Relaxed structures from a DFT study of a free-standing 1.16 nm thick (100) film of Ir (Fm-3m); 6 atomic layers, with 6.7 Cl atoms/nm² adsorbed in an ordered layer on the top face

They can include metastable forms, forms that only their symmetry keeps from distorting, and reference structures, such as a clean host or a free molecule. Many lattices were held, and may come from another functional.

A film (1 Cl and 12 Ir atoms), relaxed in PBEsol:
13
Lattice="2.724 2.724 0 -2.724 2.724 0 0 0 24.6" pbc="T T F"
Ir -1.362 1.362 7.612
Ir -1.362 4.085 7.612
Ir -2.724 2.724 9.417
Ir 0 2.723 9.414
Ir -1.361 1.362 11.337
Ir -1.361 4.086 11.337
Ir -2.723 2.724 13.252
Ir 0.001 2.724 13.259
Ir -1.362 1.363 15.178
Ir 1.362 1.362 15.178
Ir 0 0 17.03
Ir 0 2.724 16.965
Cl 2.675 2.729 19.276

A film (1 Cl and 12 Ir atoms), relaxed in PBEsol:
13
Lattice="2.724 2.724 0 -2.724 2.724 0 0 0 24.6" pbc="T T F"
Ir -1.282 1.345 7.591
Ir -1.274 4.069 7.591
Ir -2.64 2.709 9.392
Ir 0.084 2.705 9.392
Ir -1.276 1.345 11.316
Ir -1.28 4.069 11.316
Ir -2.64 2.7 13.236
Ir 0.084 2.714 13.236
Ir -1.285 1.345 15.15
Ir -1.271 4.069 15.15
Ir -2.64 2.67 16.99
Ir 0.084 2.744 16.99
Cl 0.084 1.345 18.908

A film (1 Cl and 12 Ir atoms), relaxed in r2SCAN:
13
Lattice="2.724 2.724 0 -2.724 2.724 0 0 0 24.6" pbc="T T F"
Ir -1.282 1.345 7.543
Ir -1.274 4.069 7.543
Ir -2.64 2.711 9.361
Ir 0.084 2.703 9.361
Ir -1.276 1.345 11.301
Ir -1.279 4.069 11.301
Ir -2.64 2.698 13.241
Ir 0.084 2.716 13.241
Ir -1.283 1.345 15.169
Ir -1.272 4.069 15.169
Ir -2.64 2.668 17.028
Ir 0.084 2.746 17.028
Cl 0.084 1.345 18.972
